Relaxed structures: I4/mmm Gd2BiO2(001) on Fm-3m MgO(100)

5 cells of Gd2BiO2(001) on 9 of MgO(100), with [120] along [011]; the film is strained by +2.3% and +2.3% in the plane and −1.1% along its normal. The learned potential PET-MAD placed the film on the substrate, for up to three pairs of terminations. DFT then relaxed up to 6 Å on each side of the interface, with the rest of the substrate held and the rest of the film rigid, and the same atoms of each slab alone.

The interface (10 Bi, 20 Gd, 81 Mg and 101 O atoms), relaxed in r2SCAN+rVV10:
212
Lattice="8.8772 0 0 0 8.8772 0 0 0 44.8" pbc="T T F"
Mg 2.956 0 7.031
Mg 5.915 0 7.031
Mg 8.875 0 7.031
O 1.477 1.479 7.015
O 4.436 1.479 7.015
O 7.396 1.479 7.015
Mg 2.956 2.959 7.031
Mg 5.915 2.959 7.031
Mg 8.875 2.959 7.031
O 1.477 4.438 7.015
O 4.436 4.438 7.015
O 7.396 4.438 7.015
Mg 2.956 5.918 7.031
Mg 5.915 5.918 7.031
Mg 8.875 5.918 7.031
O 1.477 7.397 7.015
O 4.436 7.397 7.015
O 7.396 7.397 7.015
O 2.956 -0.001 9.138
O 5.915 -0.001 9.138
O 8.874 -0.001 9.138
Mg 1.477 1.479 9.119
Mg 4.436 1.479 9.119
Mg 7.395 1.479 9.119
O 2.956 2.958 9.138
O 5.915 2.958 9.138
O 8.874 2.958 9.138
Mg 1.477 4.439 9.119
Mg 4.436 4.439 9.119
Mg 7.395 4.439 9.119
O 2.956 5.918 9.138
O 5.915 5.918 9.138
O 8.874 5.918 9.138
Mg 1.477 7.397 9.119
Mg 4.436 7.397 9.119
Mg 7.395 7.397 9.119
Mg 2.957 0 11.214
Mg 5.916 0 11.214
Mg 8.875 0 11.214
O 1.478 1.479 11.231
O 4.437 1.479 11.231
O 7.396 1.479 11.231
Mg 2.957 2.959 11.214
Mg 5.916 2.959 11.214
Mg 8.875 2.959 11.214
O 1.478 4.438 11.231
O 4.437 4.438 11.231
O 7.396 4.438 11.231
Mg 2.957 5.918 11.214
Mg 5.916 5.918 11.214
Mg 8.875 5.918 11.214
O 1.478 7.397 11.231
O 4.437 7.397 11.231
O 7.396 7.397 11.231
O 0 0 13.314
O 2.959 0 13.314
O 5.918 0 13.314
Mg 1.48 1.48 13.314
Mg 4.439 1.48 13.314
Mg 7.398 1.48 13.314
O 0 2.959 13.314
O 2.959 2.959 13.314
O 5.918 2.959 13.314
Mg 1.48 4.439 13.314
Mg 4.439 4.439 13.314
Mg 7.398 4.439 13.314
O 0 5.918 13.314
O 2.959 5.918 13.314
O 5.918 5.918 13.314
Mg 1.48 7.398 13.314
Mg 4.439 7.398 13.314
Mg 7.398 7.398 13.314
Mg 0 0 15.406
Mg 2.959 0 15.406
Mg 5.918 0 15.406
O 1.48 1.48 15.406
O 4.439 1.48 15.406
O 7.398 1.48 15.406
Mg 0 2.959 15.406
Mg 2.959 2.959 15.406
Mg 5.918 2.959 15.406
O 1.48 4.439 15.406
O 4.439 4.439 15.406
O 7.398 4.439 15.406
Mg 0 5.918 15.406
Mg 2.959 5.918 15.406
Mg 5.918 5.918 15.406
O 1.48 7.398 15.406
O 4.439 7.398 15.406
O 7.398 7.398 15.406
O 0 0 17.499
O 2.959 0 17.499
O 5.918 0 17.499
Mg 1.48 1.48 17.499
Mg 4.439 1.48 17.499
Mg 7.398 1.48 17.499
O 0 2.959 17.499
O 2.959 2.959 17.499
O 5.918 2.959 17.499
Mg 1.48 4.439 17.499
Mg 4.439 4.439 17.499
Mg 7.398 4.439 17.499
O 0 5.918 17.499
O 2.959 5.918 17.499
O 5.918 5.918 17.499
Mg 1.48 7.398 17.499
Mg 4.439 7.398 17.499
Mg 7.398 7.398 17.499
Mg 0.002 -0.001 19.597
Mg 2.96 0 19.597
Mg 5.919 -0.001 19.597
O 1.481 1.48 19.598
O 4.439 1.479 19.598
O 7.399 1.479 19.598
Mg 0.001 2.959 19.596
Mg 2.961 2.959 19.597
Mg 5.918 2.959 19.598
O 1.481 4.438 19.597
O 4.439 4.438 19.599
O 7.399 4.438 19.598
Mg 0.001 5.918 19.596
Mg 2.96 5.918 19.597
Mg 5.919 5.918 19.598
O 1.481 7.397 19.597
O 4.439 7.398 19.598
O 7.399 7.398 19.598
O 0.006 0 21.694
O 2.959 0 21.697
O 5.919 -0.001 21.695
Mg 1.482 1.48 21.698
Mg 4.441 1.478 21.7
Mg 7.399 1.478 21.695
O 0.002 2.958 21.694
O 2.961 2.958 21.697
O 5.92 2.958 21.698
Mg 1.482 4.44 21.695
Mg 4.44 4.441 21.703
Mg 7.399 4.439 21.699
O 0.002 5.918 21.692
O 2.96 5.919 21.696
O 5.921 5.917 21.695
Mg 1.484 7.395 21.699
Mg 4.44 7.395 21.699
Mg 7.399 7.396 21.699
O 1.482 1.481 23.829
O 4.442 1.473 23.817
O 7.403 1.479 23.804
Mg 0.006 2.962 23.782
Mg 2.96 2.965 23.785
Mg 5.915 2.962 23.788
O 1.475 4.439 23.799
O 4.442 4.441 23.809
O 7.405 4.44 23.822
Mg 0.003 5.921 23.78
Mg 2.962 5.917 23.8
Mg 5.921 5.918 23.794
O 1.482 7.399 23.825
O 4.438 7.398 23.811
O 7.405 7.395 23.806
Mg 0.009 8.871 23.773
Mg 2.96 8.875 23.787
Mg 5.92 8.87 23.786
Bi 7.728 0.468 26.943
Bi 3.562 2.347 27.098
Bi 6.503 3.354 27.121
Bi 1.953 4.928 27.15
Bi 5.352 7.451 27.211
Gd 0.69 2.832 29.514
Gd 7.721 6.366 29.503
Gd 2.577 8.102 29.481
Gd 4.244 4.554 29.631
Gd 5.998 1.04 29.674
O 1.602 1.008 30.513
O 0.707 7.248 30.477
O 8.662 4.588 30.578
O 4.213 0.119 30.696
O 7.819 1.92 30.672
O 2.434 3.685 30.693
O 6.04 5.474 30.663
O 3.362 6.371 30.656
O 6.924 8.108 30.688
O 5.111 2.809 30.758
Gd 8.74 0.123 31.674
Gd 1.544 5.497 31.679
Gd 3.302 1.9 31.756
Gd 6.936 3.699 31.757
Gd 5.141 7.231 31.774
Bi 6.02 1.024 33.906
Bi 0.693 2.8 33.906
Bi 4.244 4.575 33.906
Bi 7.795 6.351 33.906
Bi 2.469 8.126 33.906
Gd 8.686 0.134 35.909
Gd 3.359 1.909 35.909
Gd 6.91 3.685 35.909
Gd 1.584 5.46 35.909
Gd 5.135 7.236 35.909
O 4.249 0.135 37.126
O 1.587 1.023 37.126
O 7.8 1.911 37.126
O 5.138 2.799 37.126
O 2.474 3.686 37.126
O 8.689 4.574 37.126
O 6.024 5.461 37.126
O 3.362 6.35 37.126
O 0.698 7.237 37.126
O 6.913 8.125 37.126
Gd 6.025 1.024 38.009
Gd 0.698 2.799 38.009
Gd 4.249 4.574 38.009
Gd 7.8 6.35 38.009
Gd 2.474 8.125 38.009

The strained slab of I4/mmm Gd2BiO2(001) alone (10 Bi, 20 Gd and 20 O atoms), relaxed in r2SCAN+rVV10:
50
Lattice="8.8772 0 0 0 8.8772 0 0 0 24" pbc="T T F"
Bi 7.816 0.445 6.418
Bi 3.61 2.335 6.51
Bi 6.546 3.259 6.516
Bi 1.991 4.892 6.625
Bi 5.437 7.448 6.663
Gd 2.601 8.079 8.928
Gd 0.718 2.813 8.969
Gd 7.745 6.356 8.958
Gd 6.029 1.015 9.125
Gd 4.261 4.54 9.074
O 0.736 7.232 9.929
O 1.636 0.99 9.961
O 8.684 4.569 10.029
O 4.239 0.099 10.143
O 7.846 1.905 10.124
O 2.463 3.665 10.14
O 6.064 5.453 10.107
O 3.386 6.351 10.105
O 6.953 8.088 10.149
O 5.136 2.791 10.19
Gd 8.771 0.107 11.124
Gd 1.566 5.477 11.129
Gd 3.334 1.883 11.207
Gd 6.956 3.682 11.207
Gd 5.162 7.21 11.224
Bi 6.036 1.019 13.351
Bi 0.709 2.794 13.351
Bi 4.26 4.569 13.351
Bi 7.811 6.345 13.351
Bi 2.485 8.12 13.351
Gd 8.702 0.128 15.354
Gd 3.375 1.904 15.354
Gd 6.926 3.679 15.354
Gd 1.6 5.455 15.354
Gd 5.151 7.23 15.354
O 4.265 0.13 16.572
O 1.603 1.018 16.571
O 7.816 1.905 16.572
O 5.154 2.793 16.571
O 2.49 3.68 16.572
O 8.705 4.569 16.571
O 6.04 5.456 16.572
O 3.378 6.344 16.571
O 0.714 7.231 16.572
O 6.929 8.119 16.571
Gd 6.041 1.018 17.454
Gd 0.714 2.793 17.454
Gd 4.265 4.569 17.454
Gd 7.816 6.344 17.454
Gd 2.49 8.12 17.454

The strained slab of I4/mmm Gd2BiO2(001) alone (10 Bi, 20 Gd and 20 O atoms), relaxed in r2SCAN+rVV10:
50
Lattice="8.8772 0 0 0 8.8772 0 0 0 24" pbc="T T F"
Gd 7.619 0.258 6.486
Gd 2.293 2.033 6.486
Gd 5.843 3.809 6.486
Gd 0.517 5.584 6.486
Gd 4.068 7.36 6.486
O 3.18 0.258 7.427
O 0.517 1.146 7.427
O 6.731 2.033 7.427
O 4.068 2.921 7.427
O 1.405 3.809 7.427
O 7.619 4.697 7.427
O 4.956 5.584 7.427
O 2.292 6.472 7.427
O 8.507 7.36 7.427
O 5.843 8.248 7.427
Gd 4.956 1.146 8.648
Gd 8.507 2.921 8.648
Gd 3.18 4.697 8.648
Gd 6.731 6.472 8.648
Gd 1.405 8.248 8.648
Bi 7.617 0.258 10.684
Bi 2.291 2.034 10.684
Bi 5.842 3.809 10.684
Bi 0.516 5.585 10.684
Bi 4.067 7.36 10.684
Gd 4.948 1.143 12.862
Gd 8.499 2.918 12.862
Gd 3.173 4.694 12.862
Gd 6.724 6.469 12.862
Gd 1.398 8.245 12.862
O 3.176 0.254 13.911
O 0.512 1.141 13.912
O 6.727 2.029 13.911
O 4.063 2.917 13.912
O 1.401 3.805 13.911
O 7.614 4.692 13.912
O 4.952 5.58 13.911
O 2.287 6.468 13.912
O 8.502 7.356 13.911
O 5.838 8.243 13.912
Gd 7.613 0.253 14.969
Gd 2.286 2.028 14.969
Gd 5.837 3.804 14.969
Gd 0.511 5.579 14.969
Gd 4.062 7.354 14.969
Bi 4.952 1.155 17.412
Bi 8.503 2.93 17.412
Bi 3.177 4.705 17.412
Bi 6.727 6.481 17.412
Bi 1.401 8.256 17.412
